Relaxed surfaces of Y4ThN4 (I4/m)

Miller indices refer to the conventional cell with roughly a = 7.8 Å, c = 5.0 Å. A slab's termination, or an adsorbate's site, needn't be the most stable one. Unless it was free, the lattice is the bulk crystal's, which may come from another functional.

A (001) slab (20 N, 5 Th and 20 Y atoms), relaxed in r2SCAN:
45
Lattice="7.9113 0 0 0 7.9113 0 0 0 25.4579" pbc="T T F"
Th 0 0 7.561
N 5.612 0.73 7.903
Y 3.108 1.479 7.923
N 0.73 2.3 7.903
Y 6.432 3.108 7.923
Y 1.479 4.804 7.923
N 7.181 5.612 7.903
Y 4.804 6.432 7.923
N 2.3 7.181 7.903
N 3.167 1.543 10.236
N 6.368 3.167 10.236
N 1.543 4.744 10.236
N 4.744 6.368 10.236
Y 5.444 0.839 10.291
Y 0.839 2.467 10.291
Th 3.956 3.956 10.272
Y 7.073 5.444 10.291
Y 2.467 7.073 10.291
Th 0 0 12.729
N 5.554 0.762 12.729
Y 3.118 1.49 12.729
N 0.762 2.357 12.729
Y 6.422 3.118 12.729
Y 1.49 4.793 12.729
N 7.15 5.554 12.729
Y 4.793 6.422 12.729
N 2.357 7.15 12.729
Y 5.444 0.839 15.167
N 3.167 1.543 15.222
Y 0.839 2.467 15.167
N 6.368 3.167 15.222
Th 3.956 3.956 15.186
N 1.543 4.744 15.222
Y 7.073 5.444 15.167
N 4.744 6.368 15.222
Y 2.467 7.073 15.167
Y 3.108 1.479 17.535
Y 6.432 3.108 17.535
Y 1.479 4.804 17.535
Y 4.804 6.432 17.535
N 5.612 0.73 17.555
N 0.73 2.3 17.555
N 7.181 5.612 17.555
N 2.3 7.181 17.555
Th 0 0 17.897

A (310) slab (20 N, 5 Th and 20 Y atoms), relaxed in r2SCAN:
45
Lattice="4.9189 0 0 2.4595 12.5089 0 0 0 25.8699" pbc="T T F"
Y 2.459 9.895 7.848
Th 4.919 2.496 7.874
N 4.919 0.096 7.991
N 4.919 4.952 8.039
Y 2.46 5.183 8.026
N 2.459 7.534 8.045
Y 4.919 12.356 8.032
Y 4.919 7.506 8.105
N 4.919 10.013 8.052
N 4.919 2.475 10.266
Y 4.919 0.126 10.411
N 2.459 5.03 10.393
Y 4.919 4.978 10.354
N 4.919 7.518 10.405
N 4.919 12.479 10.385
Y 2.46 2.535 10.523
Y 2.459 7.405 10.503
Th 4.919 9.981 10.491
Y 4.919 12.502 12.791
N 4.92 0.027 12.907
Y 4.919 2.394 12.909
N 2.459 2.504 12.883
Th 2.459 5.004 12.935
N 2.46 7.503 12.987
Y 4.919 7.613 12.961
N 4.918 9.98 12.963
Y 2.459 10.014 13.079
Y 2.459 7.472 15.347
Th 4.919 0.026 15.379
Y 2.46 2.602 15.366
N 4.919 2.49 15.465
N 2.46 4.977 15.477
Y 4.919 5.029 15.516
Y 4.919 9.881 15.459
N 2.459 10.037 15.485
N 4.919 7.532 15.604
N 2.46 2.473 17.825
Y 4.919 2.501 17.765
Y 2.459 4.824 17.844
N 4.919 5.055 17.831
Y 2.46 10.16 17.838
N 2.459 12.503 17.818
N 4.919 9.911 17.879
Y 2.46 0.112 18.021
Th 4.919 7.511 17.996

A (101) slab (12 N, 3 Th and 12 Y atoms), relaxed in r2SCAN:
27
Lattice="6.1109 0 0 0.9899 6.0302 0 0 0 27.2583" pbc="T T F"
Y 6.152 3.373 7.959
N 5.243 5.377 8.565
Y 3.142 1.464 8.711
N 1.895 3.805 9.142
Th 0.107 0.098 9.326
N 5.061 2.315 9.707
Y 3.932 4.445 10.227
N 2.118 0.746 10.663
Y 1.077 2.866 11.155
Y 4.075 1.516 12.014
N 3.068 3.633 12.38
Y 2.146 5.919 12.833
N 6.161 2.11 13.237
Th 5.121 4.349 13.629
N 3.091 0.557 14.021
Y 1.985 2.779 14.425
N 1.063 5.065 14.878
Y 5.177 1.151 15.244
Y 3.055 5.832 16.103
N 1.023 1.922 16.596
Y 6.31 4.253 17.031
N 4.191 0.352 17.552
Th 3.034 2.57 17.932
N 2.236 4.893 18.116
Y 6.111 1.204 18.547
N 4.999 3.321 18.693
Y 4.091 5.325 19.299

A (112) slab (20 N, 5 Th and 20 Y atoms), relaxed in r2SCAN:
45
Lattice="6.1109 0 0 0 11.1883 0 0 0 27.2339" pbc="T T F"
Y 3.624 1.04 7.952
N 4.407 10.228 8.529
Y 5.206 8.101 8.76
Th 0.412 11.154 8.862
N 5.347 1.912 8.978
Y 1.04 3.291 9.613
N 0.991 8.899 9.66
N 2.259 1.225 9.827
Y 2.05 6.724 10.153
Y 3.054 9.978 10.467
N 3.059 4.507 10.621
N 4.081 7.832 10.744
Y 4.099 2.382 10.922
Th 5.067 5.591 11.279
N 0.081 3.353 11.751
Y 0.099 8.889 11.873
N 1.065 6.736 12.238
Y 1.162 1.145 12.309
Y 1.982 4.438 12.71
N 2.075 10.059 12.728
N 3.09 2.221 13.15
Y 3.078 7.956 13.17
Th 4.131 0 13.617
Y 5.185 3.233 14.064
N 5.172 8.967 14.084
N 0.077 1.129 14.506
Y 0.169 6.75 14.524
Y 0.989 10.043 14.925
N 1.087 4.453 14.996
Y 2.053 2.299 15.361
N 2.071 7.835 15.483
Th 3.196 5.597 15.955
Y 4.163 8.806 16.312
N 4.182 3.356 16.489
N 5.203 6.681 16.613
Y 5.208 1.21 16.767
Y 0.102 4.464 17.081
N 6.004 9.963 17.407
N 1.161 2.289 17.574
Y 1.111 7.898 17.621
N 2.915 9.276 18.256
Th 1.739 0.035 18.372
Y 3.056 3.087 18.474
N 3.856 0.96 18.705
Y 4.639 10.148 19.282

A (321) slab (24 N, 6 Th and 24 Y atoms), relaxed in r2SCAN:
54
Lattice="6.1109 0 0 1.1616 12.5707 0 0 0 27.02" pbc="T T F"
Y 0.773 2.001 7.879
Y 1.848 5.23 8.262
N 4.732 9.865 8.327
Th 3.072 8.573 8.459
N 5.165 0.831 8.679
N 6.191 3.893 8.851
Y 4.52 11.996 8.867
Y 4.009 2.742 9.184
N 1.116 7.165 9.217
N 1.99 1.297 9.72
Y 5.162 5.875 9.803
Y 6.041 9.146 10.021
N 3.024 4.672 10.206
N 4.079 7.965 10.535
Th 1.274 12.519 10.5
Y 1.145 3.378 10.955
N 5.279 11.337 11.072
Y 2.062 6.679 11.249
Y 3.199 9.919 11.805
N 6.105 5.348 11.898
Y 3.002 0.676 12.151
N 1.103 8.663 12.32
Th 4.11 4.017 12.514
N 2.221 11.978 12.722
Y 5.294 7.407 12.905
N 2.092 2.718 13.173
Y 6.202 10.698 13.179
Y 6.192 1.399 13.841
N 4.19 9.379 13.847
Y 0.989 4.69 14.115
N 4.062 0.119 14.298
Th 2.172 8.08 14.506
N 5.18 3.434 14.7
Y 3.28 11.422 14.869
N 6.288 6.75 15.122
Y 3.084 2.178 15.215
Y 4.221 5.419 15.771
N 1.004 0.761 15.949
Y 5.138 8.72 16.065
N 2.204 4.132 16.485
Th 6.171 12.149 16.52
N 3.258 7.426 16.814
Y 6.353 2.951 16.999
Y 1.121 6.223 17.217
N 4.292 10.8 17.3
N 5.167 4.933 17.803
Y 2.274 9.356 17.836
Y 1.763 0.101 18.153
N 6.202 8.204 18.169
N 1.118 11.267 18.341
Th 3.211 3.525 18.561
N 1.551 2.232 18.693
Y 4.435 6.868 18.758
Y 5.509 10.097 19.141

A (201) slab (28 N, 7 Th and 28 Y atoms), relaxed in r2SCAN:
63
Lattice="7.9113 0 0 0 12.6243 0 0 0 27.163" pbc="T T F"
Y 4.497 11.48 8.016
Y 5.398 2.363 8.221
N 2.365 12.046 8.657
Th 0.19 12.591 8.805
N 3.293 2.889 8.996
Y 0.921 3.323 9.256
N 5.496 0.413 9.444
N 4.558 9.955 9.53
N 6.275 3.698 9.846
Y 1.322 6.913 9.769
Y 2.456 10.233 10.122
Y 3.144 0.94 10.216
Th 3.985 4.564 10.3
N 0.791 1.431 10.635
N 7.222 7.322 10.585
Y 4.918 7.975 10.737
N 1.524 4.908 10.886
Y 5.474 11.243 11.216
Y 6.471 1.873 11.342
N 2.303 8.247 11.43
Y 7.03 5.225 11.535
N 3.169 11.659 11.837
Th 7.893 8.809 12.183
N 4.721 5.906 12.282
Y 0.824 12.237 12.488
Y 1.49 3 12.634
N 5.532 9.272 12.669
Y 2.524 6.358 12.929
N 6.361 0.052 13.012
N 7.126 3.42 13.154
Y 3.139 9.715 13.323
Th 3.956 0.562 13.581
Y 4.773 4.034 13.84
N 0.785 10.329 14.009
N 1.55 1.072 14.151
Y 5.387 7.39 14.234
N 2.379 4.477 14.494
Y 6.422 10.749 14.529
Y 7.087 1.512 14.675
N 3.19 7.843 14.881
Th 0.018 4.94 14.98
N 4.742 2.09 15.326
Y 0.881 8.524 15.628
N 5.608 5.502 15.733
Y 1.44 11.876 15.821
Y 2.438 2.506 15.947
N 6.388 8.841 16.277
Y 2.993 5.773 16.426
N 7.12 12.318 16.528
N 0.689 6.427 16.578
Y 4.768 0.185 16.947
Th 3.926 9.185 16.863
Y 5.455 3.516 17.041
N 1.636 10.051 17.317
Y 6.589 6.836 17.394
N 3.353 3.794 17.633
N 2.415 0.711 17.719
Y 6.991 10.426 17.906
N 4.619 10.86 18.167
Th 7.721 1.158 18.358
N 5.546 1.703 18.506
Y 2.513 11.386 18.942
Y 3.415 2.269 19.147

A (210) slab (48 N, 12 Th and 48 Y atoms), relaxed in r2SCAN:
108
Lattice="9.8379 0 0 0 17.6902 0 0 0 26.2341" pbc="T T F"
Th 0 0.366 7.767
N 0 2.472 8.219
Y 2.626 2.769 8.302
Y 7.211 2.769 8.302
N 4.919 2.839 8.406
Y 0 4.987 8.719
N 2.456 5.036 8.705
N 7.382 5.036 8.705
Y 4.919 5.079 8.759
Y 2.427 7.419 8.826
Y 7.411 7.419 8.826
N 0 7.429 9.01
N 4.919 7.496 9.073
Y 4.919 9.761 9.349
N 2.458 9.927 9.326
N 7.38 9.927 9.326
Y 0 9.745 9.359
Th 2.453 12.329 9.496
Th 7.384 12.329 9.496
Y 0 14.91 9.919
N 0 17.292 9.868
N 2.485 14.69 9.953
N 7.353 14.69 9.953
Y 4.919 14.98 9.979
Y 2.518 17.327 10.321
Y 7.32 17.327 10.321
N 4.919 17.242 10.373
Y 4.919 2.077 10.525
Y 0 2.162 10.565
N 2.492 2.155 10.564
N 7.346 2.155 10.564
N 0 4.62 10.988
Y 2.438 4.515 11.098
Y 7.4 4.515 11.098
N 4.919 4.712 11.076
Th 0 7.058 11.455
Th 4.919 7.087 11.472
N 0 9.536 11.717
N 4.919 9.546 11.709
Y 2.452 9.664 11.747
Y 7.386 9.664 11.747
N 2.46 12.014 11.9
N 7.378 12.014 11.9
Y 0 12.006 12.133
Y 4.919 12.005 12.127
N 0 14.536 12.241
Y 2.441 14.486 12.227
Y 7.397 14.486 12.227
N 4.919 14.55 12.307
N 2.447 17.002 12.646
N 7.391 17.002 12.646
Y 0 16.874 12.684
Y 4.919 16.908 12.715
Th 2.38 1.769 13.117
Th 7.458 1.769 13.117
Y 4.919 4.32 13.519
Y 0 4.354 13.55
N 2.447 4.226 13.588
N 7.391 4.226 13.588
N 4.919 6.678 13.927
N 0 6.692 13.993
Y 2.441 6.742 14.007
Y 7.397 6.742 14.007
Y 0 9.222 14.102
Y 4.919 9.223 14.107
N 2.46 9.214 14.334
N 7.378 9.214 14.334
Y 2.452 11.564 14.488
Y 7.386 11.564 14.488
N 0 11.693 14.517
N 4.919 11.682 14.525
Th 4.919 14.141 14.762
Th 0 14.17 14.78
Y 2.438 16.713 15.136
Y 7.4 16.713 15.136
N 4.919 16.517 15.158
N 0 16.608 15.246
Y 0 1.377 15.669
N 2.492 1.383 15.671
N 7.346 1.383 15.671
Y 4.919 1.461 15.709
Y 2.518 3.902 15.913
Y 7.32 3.902 15.913
N 4.919 3.986 15.861
Y 4.919 6.248 16.256
Y 0 6.318 16.315
N 2.485 6.538 16.282
N 7.353 6.538 16.282
N 0 3.936 16.366
Th 2.453 8.9 16.738
Th 7.384 8.9 16.738
N 2.458 11.301 16.908
N 7.38 11.301 16.908
Y 0 11.483 16.875
Y 4.919 11.468 16.885
N 4.919 13.733 17.161
N 0 13.799 17.224
Y 2.427 13.809 17.408
Y 7.411 13.809 17.408
Y 4.919 16.149 17.475
Y 0 16.241 17.515
N 2.456 16.192 17.529
N 7.382 16.192 17.529
N 4.919 0.699 17.828
Y 2.626 0.769 17.932
Y 7.211 0.769 17.932
N 0 1.066 18.016
Th 0 3.172 18.468

A (121) slab (16 N, 4 Th and 16 Y atoms), relaxed in r2SCAN with the first 13 atoms held:
36
Lattice="6.1109 0 0 2.9696 8.7702 0 0 0 27.0494" pbc="T T F"
N 3.014 1.706 12.096
N 6.065 3.433 12.121
N 5.985 6.971 12.116
N 9.036 8.698 12.14
Y 0.92 1.76 13.475
Y 7.104 8.678 13.495
Y 4.029 3.342 13.634
Y 6.925 5.193 13.614
Th 3.959 6.936 13.554
N 4.995 1.669 14.988
N 1.935 3.395 15.013
N 4.994 5.174 14.969
N 8.045 6.901 14.993
Y 6.174 6.9 7.994
Th 2.934 8.657 7.957
Y 3.042 5.17 8.055
N 4.045 7.026 9.139
N 7.231 8.592 9.239
N 7.165 5.323 9.304
N 3.837 3.697 9.522
Th 1.862 3.345 10.545
Y 4.89 1.744 10.698
Y 5.149 5.215 10.669
Y 8.059 7.026 10.745
Y 5.025 8.617 10.763
Y 2.93 5.275 16.348
Y 5.953 6.767 16.431
Y 8.839 8.681 16.446
Th 3.076 1.725 16.51
Y 6.245 3.407 16.568
N 1.112 1.431 17.562
N 7.139 5.284 17.608
N 6.751 8.456 17.849
N 3.678 7.083 17.864
Y 7.88 6.738 19.023
Y 4.78 8.646 18.995

A (301) slab (20 N, 5 Th and 20 Y atoms), relaxed in r2SCAN:
45
Lattice="7.9113 0 0 3.9557 8.3719 0 0 0 27.5125" pbc="T T F"
Y 3.428 0.903 7.947
N 5.556 0.493 8.683
Y 6.54 5.902 8.808
Th 11.689 8.287 8.954
N 3.351 2.71 9.121
N 6.375 8.025 9.646
N 8.556 5.519 9.678
Y 5.459 2.545 9.765
Y 2.991 4.883 9.899
Y 8.772 7.659 10.511
N 5.563 4.767 10.63
Y 2.45 1.749 11.038
N 11.123 7.321 10.973
Th 7.91 4.299 11.478
N 4.733 1.459 11.721
Y 5.372 6.916 11.792
N 2.366 3.972 12.061
Y 7.087 1.033 12.504
Y 4.783 3.676 12.761
N 1.558 0.67 13.077
Y 10.386 6.095 13.302
N 7.146 3.183 13.612
Th 3.956 0.299 13.756
N 4.721 5.786 13.9
Y 1.481 2.874 14.211
N 10.309 8.299 14.435
Y 7.084 5.293 14.752
Y 4.78 7.936 15.008
N 9.501 4.997 15.452
Y 6.495 2.053 15.72
N 7.134 7.51 15.791
Th 3.957 4.67 16.034
N 8.655 1.648 16.539
Y 9.417 7.22 16.475
N 6.304 4.202 16.882
Y 3.095 1.31 17.002
Y 8.876 4.086 17.613
Y 6.408 6.424 17.747
N 3.311 3.45 17.834
N 5.492 0.944 17.867
N 8.515 6.259 18.392
Th 8.089 0.682 18.559
Y 5.327 3.067 18.705
N 2.355 0.104 18.829
Y 8.439 8.066 19.566

A (210) slab (24 N, 6 Th and 24 Y atoms), relaxed in r2SCAN with the first 21 atoms held:
54
Lattice="4.9189 0 0 0 17.6902 0 0 0 25.8806" pbc="T T F"
Y 2.459 4.477 10.995
N 0 4.62 10.976
Th 0 7.076 11.348
N 0 9.533 11.72
Y 2.459 9.675 11.702
N 2.459 12.011 12.036
Y 0 12.03 12.178
Y 2.459 14.506 12.287
N 0 14.524 12.43
N 2.459 17.003 12.745
Y 0 16.86 12.764
Th 2.459 1.769 13.117
N 2.459 4.226 13.489
Y 0 4.368 13.471
N 0 6.704 13.805
Y 2.459 6.723 13.947
Y 0 9.199 14.056
N 2.459 9.217 14.199
Y 2.459 11.553 14.533
N 0 11.696 14.514
Th 0 14.152 14.886
Th 0 0.309 7.788
N 0 2.447 8.257
Y 2.459 2.668 8.328
N 2.459 4.995 8.635
Y 0 4.969 8.679
Y 2.459 7.384 8.756
N 0 7.437 8.964
Y 0 9.772 9.323
N 2.459 9.958 9.302
Th 2.459 12.355 9.52
N 2.459 14.666 10.035
Y 0 14.892 10.01
N 0 17.264 9.976
Y 2.459 17.327 10.35
Y 0 2.131 10.625
N 2.459 2.158 10.647
Y 2.459 16.752 15.207
N 0 16.533 15.261
N 0 4.003 15.849
Y 2.459 3.969 15.819
N 2.459 1.43 15.857
Y 0 1.543 15.942
Y 0 6.26 16.202
N 2.459 6.456 16.218
Th 2.459 8.854 16.685
N 2.459 11.247 16.935
Y 0 11.395 16.902
N 0 13.681 17.273
Y 2.459 13.731 17.495
N 2.459 16.144 17.58
Y 0 16.168 17.578
N 0 0.682 18.008
Y 2.459 0.667 18.074

A (132) slab (24 N, 6 Th and 24 Y atoms), relaxed in r2SCAN with the first 23 atoms held:
54
Lattice="6.1109 0 0 -2.1515 14.3626 0 0 0 27.4244" pbc="T T F"
N 1.934 14.041 11.607
Y -0.175 6.874 11.668
Th 2.97 8.593 11.958
Y 0.004 10.312 12.248
N 4.005 3.145 12.31
Y 2.9 12.131 12.599
N 0.945 4.832 12.679
N 4.004 6.584 12.992
Y -0.102 13.648 13.072
Y 4.946 1.104 13.422
N 0.944 8.271 13.361
Th 1.98 2.824 13.712
Y 5.125 4.543 14.002
N 0.864 11.738 14.064
Y 1.91 6.361 14.353
N 3.915 13.425 14.433
N 3.014 0.815 14.745
Y -1.092 7.879 14.825
N -0.046 2.502 15.114
Y 1.804 9.697 15.176
Th -1.162 11.417 15.466
N -0.126 5.969 15.818
Y 1.983 13.136 15.756
Y 1.239 2.249 8.038
Y 4.236 4.157 8.405
N 1.952 0.418 9.157
N 5.371 2.202 9.179
N 2.312 3.565 9.453
Y 3.95 10.744 9.713
Y 0.883 12.733 9.938
Th 3.936 14.269 10.027
N 4.975 5.261 10.094
Y 3.286 1.73 10.527
Y 0.051 3.578 10.909
N -1.26 9.036 10.853
N 2.075 10.692 10.979
N -1.082 12.286 11.121
Y 3.075 5.051 11.32
Y 0.891 0.587 16.104
N 2.888 7.746 16.302
Y 3.97 2.178 16.45
N -0.274 9.321 16.435
N 3.068 10.98 16.575
Y 0.761 3.91 16.887
Th 4.016 5.723 17.352
Y 0.951 7.248 17.494
N 4.793 0.337 17.606
Y 3.975 9.267 17.71
N 1.867 1.86 18.015
N 4.854 3.558 18.218
N 2.038 5.219 18.295
Th 2.982 0.024 18.847
Y 5.847 1.734 19.164
Y 2.865 3.46 19.447
